Relaxed surfaces of C3TaLuPbZr2 (P63mc)

Miller indices refer to the conventional cell with roughly a = 3.3 Å, c = 25.6 Å. A slab's termination, or an adsorbate's site, needn't be the most stable one. Unless it was free, the lattice is the bulk crystal's, which may come from another functional.

A (11-27) slab (42 C, 14 Lu, 14 Pb, 14 Ta and 28 Zr atoms), relaxed in r2SCAN with the first 42 atoms held:
112
Lattice="5.7947 0 0 2.8974 28.1564 0 0 0 25.7291" pbc="T T F"
Zr 3.863 23.472 10.987
C 6.761 27.619 11.043
Pb 4.829 3.69 11.137
C 3.863 7.709 11.136
Ta 6.761 12.011 11.263
Zr 2.897 20.405 11.423
C 5.795 24.678 11.538
Lu 5.795 0.612 11.569
Zr 1.932 9.046 11.747
C 4.829 13.193 11.804
Pb 3.863 17.42 11.898
C 4.829 21.439 11.896
Ta 7.726 25.741 12.024
Zr 2.897 5.979 12.184
C 5.795 10.252 12.299
Lu 2.897 14.342 12.33
Zr 6.761 22.777 12.508
C 3.863 26.923 12.565
Pb 1.932 2.994 12.658
C 0.966 7.013 12.657
Ta 3.863 11.315 12.785
Zr 5.795 19.709 12.944
C 2.897 23.983 13.059
Lu 5.795 28.072 13.09
Zr 4.829 8.351 13.268
C 1.932 12.497 13.325
Pb 6.761 16.724 13.419
C 7.726 20.743 13.417
Ta 4.829 25.045 13.545
Zr 5.795 5.283 13.705
C 2.897 9.556 13.82
Lu 5.795 13.646 13.851
Zr 3.863 22.081 14.029
C 6.761 26.228 14.086
Pb 4.829 2.298 14.18
C 3.863 6.317 14.178
Ta 6.761 10.619 14.306
Zr 2.897 19.013 14.466
C 5.795 23.287 14.581
Lu 2.897 27.377 14.611
Zr 1.932 7.655 14.79
C 4.829 11.802 14.847
Zr 5.618 8.088 7.638
Lu 5.775 16.27 7.608
Pb 4.863 5.155 7.869
C 2.677 12.359 7.992
Zr 4.043 24.802 8.104
C 4.095 0.639 8.179
C 3.863 8.954 8.172
Lu 5.821 1.86 8.31
Pb 3.919 18.848 8.408
Zr 3.008 21.736 8.449
Ta 6.774 13.315 8.559
C 5.753 25.898 8.684
Zr 2.06 10.427 8.756
C 4.928 14.607 8.764
C 4.799 22.896 8.87
Zr 2.875 7.343 9.156
Lu 2.94 15.734 9.157
Ta 7.567 27.153 9.155
Pb 1.984 4.396 9.287
C 5.843 11.647 9.292
C 0.934 8.41 9.538
Zr 6.744 24.127 9.546
C 0.878 0.128 9.59
Ta 3.875 12.719 9.666
Lu 2.828 1.325 9.85
Zr 5.749 21.111 9.891
Pb 6.763 18.226 10.008
C 2.92 25.337 9.968
Zr 4.845 9.729 10.217
C 1.929 13.913 10.321
C 7.725 22.114 10.319
Ta 4.748 26.482 10.495
Zr 5.793 6.675 10.648
C 2.911 10.93 10.758
Lu 5.784 15.115 10.852
C 4.855 20.073 14.981
Ta 7.742 24.418 14.968
Pb 3.848 16.006 15.111
Zr 2.832 4.557 15.266
C 5.817 8.872 15.284
Lu 2.883 12.931 15.445
Zr 6.803 21.343 15.514
C 3.862 25.587 15.637
C 0.935 5.632 15.848
Pb 1.923 1.618 15.973
Ta 3.906 9.96 15.98
C 2.891 22.631 16.133
Lu 5.8 26.758 16.144
Zr 4.771 6.968 16.224
Zr 5.854 18.327 16.16
C 1.896 11.066 16.317
C 2.018 19.359 16.441
Ta 4.887 23.723 16.422
Pb 6.75 15.324 16.681
Zr 5.512 3.942 16.81
C 2.823 8.16 16.862
Lu 5.76 12.303 17.014
Zr 3.988 20.702 16.99
C 6.751 24.882 17.047
Ta 0.972 9.397 17.059
C 3.804 5.18 17.168
Pb 4.898 0.938 17.437
C 5.852 22.139 17.458
Zr 2.94 17.761 17.63
Zr 2.05 6.332 17.672
C 5.074 10.309 17.652
Lu 2.884 26.005 17.693
C 4.661 18.789 17.821
Ta 7.516 23.173 17.769
Pb 3.801 14.775 18.099
